Relaxed structures: Fd-3m Lu2Ti2O7(100) on Fm-3m BaTe(100)

1 cell of Lu2Ti2O7(100) on 2 of BaTe(100), with [01-1] along [001]; the film is strained by −0.1% and −0.1% in the plane and +0.2% along its normal. The learned potential PET-MAD placed the film on the substrate, for up to three pairs of terminations. DFT then relaxed up to 6 Å on each side of the interface, with the rest of the substrate held and the rest of the film rigid, and the same atoms of each slab alone.

The interface (12 Ba, 16 Lu, 56 O, 12 Te and 16 Ti atoms), relaxed in r2SCAN+rVV10:
112
Lattice="4.9642 4.9642 0 -4.9642 4.9642 0 0 0 56" pbc="T T F"
Te 0.005 0.005 7.439
Te 0.005 4.969 7.439
Ba -2.476 2.485 7.518
Ba -2.476 7.449 7.518
Ba 0.006 0.006 10.919
Te -2.478 2.489 10.94
Te 2.486 2.489 10.94
Ba 0.006 4.97 10.919
Te 0 0 14.441
Ba -2.482 2.482 14.441
Ba 2.482 2.482 14.441
Te 0 4.964 14.441
Ba 0 0 17.952
Te -2.482 2.482 17.952
Te 2.482 2.482 17.952
Ba 0 4.964 17.952
Te -0.082 5.004 21.34
Ba 2.411 2.583 21.533
Te -4.946 4.979 21.507
Ba 2.455 7.423 21.463
Ba -0.498 5.161 24.645
Te 2.346 7.076 25.337
Te 2.256 2.881 25.369
Ba -4.247 5.015 26.771
O -0.72 4.449 26.94
Ti -1.388 2.92 27.704
Lu 1.31 4.766 27.864
O 3.66 5.984 28.382
O -2.749 3.563 28.652
O -0.004 3.328 28.943
O -3.095 6.167 28.878
O 0.309 6.149 29.022
O 2.521 3.912 29.434
Lu -1.424 5.175 29.821
Ti 1.357 2.467 30.059
Ti 3.729 5.217 30.119
Lu 1.188 7.508 30.327
O 0.082 1.37 31.068
O -0.338 8.81 31.099
O 2.546 6.053 31.195
O -2.372 3.917 31.341
O -2.309 6.718 31.294
O 0.574 3.863 31.399
O 0.156 6.451 31.964
Lu -1.056 2.741 32.553
Ti 1.312 5.083 32.566
Lu -3.51 5.204 32.613
Ti -1.126 7.657 32.583
O 2.616 3.937 33.406
O 0.134 1.455 33.813
O 0.147 4.351 33.823
O -1.935 6.409 33.803
O 2.199 6.431 33.805
O 0.125 8.491 33.823
O -2.346 3.939 34.22
Lu 1.375 2.695 35.058
Ti -1.107 5.179 35.058
Lu 3.854 5.178 35.058
Ti 1.375 7.662 35.056
O 0.135 6.422 35.894
O -0.279 3.95 36.309
O 2.615 3.937 36.302
O -2.359 6.005 36.292
O 2.63 6.836 36.29
O 0.544 8.889 36.312
O 0.134 1.453 36.711
Ti -1.106 2.698 37.545
Ti -3.592 5.176 37.545
Lu 1.376 5.181 37.544
Lu -1.109 7.66 37.547
O -2.348 3.937 38.383
O 0.124 3.526 38.799
O -2.765 6.431 38.781
O 0.134 6.42 38.79
O 3.029 6.409 38.78
O 0.147 9.315 38.8
O 2.618 3.939 39.197
Ti 1.375 2.698 40.033
Lu -1.11 5.178 40.034
Ti 3.858 5.179 40.035
Lu 1.375 7.659 40.034
O 0.135 1.458 40.871
O -2.349 3.937 41.279
O 0.544 3.925 41.289
O 2.606 6.005 41.269
O -2.334 6.836 41.267
O -0.279 8.914 41.286
O 0.134 6.418 41.687
Lu -1.083 2.639 42.463
Ti 1.398 5.188 42.528
Ti -1.001 7.726 42.533
Lu -3.615 5.161 42.555
O 2.58 3.905 43.14
O 0.289 8.421 43.618
O 0.222 1.562 43.806
O 2.381 6.418 43.787
O -2.189 4.095 44.016
O -1.89 6.58 44.034
O 0.302 4.486 44.086
Lu 1.564 2.946 44.948
Ti 1.682 7.749 44.942
Ti -1.055 5.375 45.072
Lu 3.903 5.702 45.39
O 0.294 6.557 45.675
O 0.684 9.181 45.971
O -2.085 2.429 46.188
O 2.935 3.942 46.249
O 0.59 1.754 46.619
O -1.765 5.672 46.866
Lu -0.56 7.812 47.174
Ti -3.584 5.249 47.299
O 0.511 9.196 48.484

The strained slab of Fd-3m Lu2Ti2O7(100) alone (16 Lu, 56 O and 16 Ti atoms), relaxed in r2SCAN+rVV10:
88
Lattice="4.9642 4.9642 0 -4.9642 4.9642 0 0 0 35.84" pbc="T T F"
O -0.244 3.647 7.033
Ti -1.261 2.755 8.205
Lu 1.149 4.666 8.328
O 3.296 5.898 8.633
O -2.712 3.549 8.919
O 0.094 6.115 9.294
O -3.325 6.202 9.29
O -0.204 3.425 9.525
O 2.406 3.834 9.814
Lu -1.67 5.163 10.133
Ti 3.622 5.161 10.408
Ti 1.239 2.417 10.54
Lu 1.095 7.492 10.564
O -0.458 8.753 11.384
O -0.066 1.32 11.473
O 2.417 5.994 11.453
O -2.5 3.875 11.693
O -2.398 6.668 11.692
O 0.546 3.814 11.862
O 0.123 6.486 12.33
Lu -1.12 2.761 12.934
Ti 1.273 5.105 12.935
Ti -1.159 7.673 12.94
Lu -3.554 5.196 13.023
O 2.575 3.962 13.779
O 0.092 1.48 14.187
O 0.106 4.376 14.197
O -1.976 6.434 14.177
O 2.158 6.456 14.178
O 0.083 8.516 14.196
O -2.387 3.964 14.593
Lu 1.333 2.72 15.431
Ti -1.148 5.205 15.432
Lu 3.813 5.203 15.431
Ti 1.333 7.687 15.43
O 0.093 6.447 16.268
O -0.32 3.975 16.683
O 2.573 3.962 16.676
O -2.4 6.03 16.666
O 2.589 6.861 16.664
O 0.503 8.914 16.686
O 0.092 1.479 17.084
Ti -1.148 2.723 17.919
Ti -3.633 5.201 17.919
Lu 1.335 5.207 17.918
Lu -1.15 7.685 17.921
O -2.389 3.962 18.756
O 0.083 3.551 19.173
O 0.092 6.445 19.164
O 2.988 6.434 19.154
O -2.806 6.456 19.155
O 0.106 9.341 19.174
O 2.577 3.964 19.57
Ti 1.333 2.723 20.406
Lu -1.151 5.203 20.408
Ti 3.816 5.205 20.408
Lu 1.333 7.684 20.408
O 0.093 1.483 21.245
O 2.564 6.03 21.642
O -2.376 6.861 21.641
O -2.391 3.962 21.653
O 0.503 3.95 21.663
O -0.32 8.939 21.66
O 0.093 6.443 22.061
Lu -1.125 2.664 22.837
Lu -3.657 5.186 22.929
Ti 1.357 5.213 22.901
Ti -1.042 7.751 22.907
O 2.538 3.93 23.513
O 0.247 8.446 23.992
O 0.181 1.587 24.18
O 2.339 6.443 24.161
O -2.23 4.12 24.39
O -1.931 6.605 24.408
O 0.26 4.511 24.46
Lu 1.523 2.971 25.322
Ti 1.64 7.774 25.315
Ti -1.097 5.4 25.446
Lu 3.861 5.727 25.764
O 0.252 6.582 26.049
O 0.642 9.206 26.345
O -2.126 2.454 26.562
O 2.893 3.967 26.622
O 0.548 1.779 26.993
O -1.807 5.697 27.24
Lu -0.602 7.837 27.547
Ti -3.626 5.274 27.672
O 0.47 9.221 28.857

The interface (12 Ba, 16 Lu, 56 O, 12 Te and 16 Ti atoms), relaxed in r2SCAN+rVV10:
112
Lattice="4.9642 4.9642 0 -4.9642 4.9642 0 0 0 56" pbc="T T F"
Te 0.005 0.005 7.227
Te 0.005 4.969 7.227
Ba -2.476 2.485 7.307
Ba -2.476 7.449 7.307
Ba 0.006 0.006 10.708
Te -2.478 2.489 10.729
Te 2.486 2.489 10.729
Ba 0.006 4.97 10.708
Te 0 0 14.23
Ba -2.482 2.482 14.23
Ba 2.482 2.482 14.23
Te 0 4.964 14.23
Ba 0 0 17.74
Te -2.482 2.482 17.74
Te 2.482 2.482 17.74
Ba 0 4.964 17.74
Ba 2.483 2.503 21.246
Te -0.028 4.965 21.22
Te -4.922 4.949 21.288
Ba 2.491 7.407 21.284
Te 2.422 2.643 24.679
Ba -0.093 5.003 24.69
Ba -4.8 4.981 24.84
Te 2.514 7.237 24.922
O -0.518 6.212 26.994
O -3.297 4.609 27.062
Lu 1.177 7.549 27.845
Ti -1.923 5.458 27.903
O -1.874 3.672 28.89
O -2.894 6.513 29.114
O 0.009 8.579 29.265
O -0.429 5.711 29.372
O 2.164 6.33 29.586
Ti -1.617 2.686 30.368
Lu -3.984 5.075 30.41
Lu -1.38 7.478 30.394
Ti 0.858 5.223 30.464
O -0.617 1.286 31.341
O -0.212 3.779 31.285
O -2.761 3.507 31.522
O 2.308 4.185 31.455
O -2.695 6.296 31.721
O 0.165 6.354 31.702
O -0.194 8.832 32.165
Lu 1.072 2.664 32.808
Ti 3.508 5.09 32.756
Lu -1.464 5.117 32.894
Ti 1.041 7.61 32.942
O 2.291 6.362 33.673
O -0.201 0.987 34.09
O -3.091 3.892 34.072
O -0.192 3.881 34.08
O 2.704 3.87 34.07
O -0.179 6.776 34.09
O -2.671 6.364 34.487
Lu -1.435 2.639 35.325
Ti -3.915 5.123 35.323
Lu 1.049 5.12 35.325
Ti -1.432 7.605 35.325
O -0.191 8.847 36.161
O 0.219 1.386 36.579
O 2.28 3.466 36.559
O -2.66 4.297 36.558
O -0.605 6.375 36.577
O 2.289 6.362 36.569
O -0.192 3.879 36.978
Ti 1.047 2.637 37.813
Ti -1.432 5.123 37.813
Lu 3.53 5.121 37.814
Lu 1.051 7.607 37.812
O -2.674 6.362 38.65
O -2.26 3.87 39.047
O 1.874 3.892 39.049
O -0.178 1.812 39.067
O -0.201 5.951 39.067
O -0.192 8.845 39.057
O 2.293 6.364 39.464
Ti -1.432 2.64 40.302
Lu -3.915 5.12 40.302
Ti 1.049 5.123 40.3
Lu -1.436 7.603 40.301
O -0.191 3.883 41.138
O -2.684 3.466 41.536
O 2.304 4.297 41.534
O -2.675 6.362 41.546
O -0.605 1.411 41.553
O 0.219 6.35 41.556
O -0.192 8.843 41.955
Lu 1.036 2.658 42.742
Ti 3.54 5.119 42.667
Lu -1.448 5.129 42.858
Ti 1.069 7.571 42.894
O 2.304 6.35 43.468
O -0.223 1.002 43.999
O -0.165 3.857 43.955
O 2.687 3.914 43.991
O -3.04 3.824 44.239
O -0.132 6.735 44.242
O -2.636 6.327 44.43
Ti -4.09 5.231 45.227
Ti -1.549 7.78 45.224
Lu -1.376 2.61 45.302
Lu 1.083 5.066 45.302
O -0.216 8.866 46.106
O 2.196 3.286 46.439
O 2.39 6.267 46.436
O 0.403 1.481 46.453
O -0.407 4.097 46.64
Ti 0.638 3.055 47.839
Lu 3.487 5.183 47.792
O -0.442 1.897 48.728
O 1.802 4.132 48.722

The strained slab of Fd-3m Lu2Ti2O7(100) alone (16 Lu, 56 O and 16 Ti atoms), relaxed in r2SCAN+rVV10:
88
Lattice="4.9642 4.9642 0 -4.9642 4.9642 0 0 0 35.84" pbc="T T F"
O -0.71 6.038 7.006
O -2.938 3.824 7.349
Ti -1.714 4.96 8.027
Lu 0.794 7.219 8.049
O -0.95 3.338 9.009
O -2.82 6.007 9.205
O -0.298 5.73 9.42
O -0.168 8.515 9.382
O 2.135 6.404 9.754
Lu -1.539 7.296 10.404
Ti -1.499 2.641 10.493
Lu -4.103 4.963 10.565
Ti 0.879 5.237 10.67
O -0.604 1.312 11.517
O 2.327 4.179 11.545
O -2.785 3.509 11.589
O -0.233 3.876 11.569
O -2.779 6.279 11.844
O 0.09 6.421 11.799
O -0.184 8.89 12.392
Ti 3.477 5.079 12.925
Lu 1.013 2.639 12.963
Lu -1.487 5.124 13.014
Ti 1.046 7.636 13.051
O 2.27 6.384 13.815
O -0.222 1.009 14.232
O -3.111 3.913 14.214
O -0.213 3.902 14.222
O 2.683 3.891 14.212
O -0.199 6.798 14.232
O -2.692 6.386 14.629
Lu -1.456 2.66 15.466
Ti -3.936 5.144 15.465
Lu 1.028 5.141 15.466
Ti -1.453 7.626 15.467
O -0.212 8.868 16.303
O 0.198 1.407 16.721
O 2.259 3.487 16.701
O -2.68 4.319 16.699
O -0.625 6.396 16.718
O 2.268 6.383 16.711
O -0.213 3.9 17.119
Ti 1.026 2.659 17.954
Ti -1.453 5.145 17.954
Lu 3.509 5.142 17.956
Lu 1.03 7.628 17.953
O -2.694 6.384 18.791
O -0.199 1.833 19.209
O -2.281 3.891 19.189
O 1.853 3.913 19.19
O -0.222 5.973 19.208
O -0.213 8.866 19.199
O 2.272 6.386 19.605
Ti -1.453 2.662 20.444
Lu -3.936 5.141 20.443
Ti 1.028 5.144 20.442
Lu -1.456 7.624 20.443
O -0.212 3.904 21.28
O -0.625 1.432 21.695
O -2.705 3.487 21.678
O 2.284 4.319 21.676
O -2.696 6.383 21.688
O 0.198 6.372 21.698
O -0.212 8.864 22.096
Ti 3.52 5.14 22.808
Lu 1.015 2.679 22.884
Lu -1.469 5.15 22.999
Ti 1.048 7.592 23.036
O 2.284 6.372 23.609
O -0.244 1.024 24.141
O -0.185 3.878 24.097
O 2.666 3.936 24.133
O -3.061 3.845 24.381
O -0.153 6.756 24.384
O -2.657 6.348 24.571
Lu -1.397 2.631 25.444
Lu 1.062 5.088 25.444
Ti -4.111 5.252 25.369
Ti -1.57 7.801 25.365
O -0.237 8.888 26.248
O 0.382 1.502 26.595
O 2.176 3.307 26.581
O 2.369 6.288 26.577
O -0.428 4.119 26.782
Lu 3.466 5.204 27.934
Ti 0.617 3.076 27.981
O -0.463 1.918 28.87
O 1.782 4.153 28.864
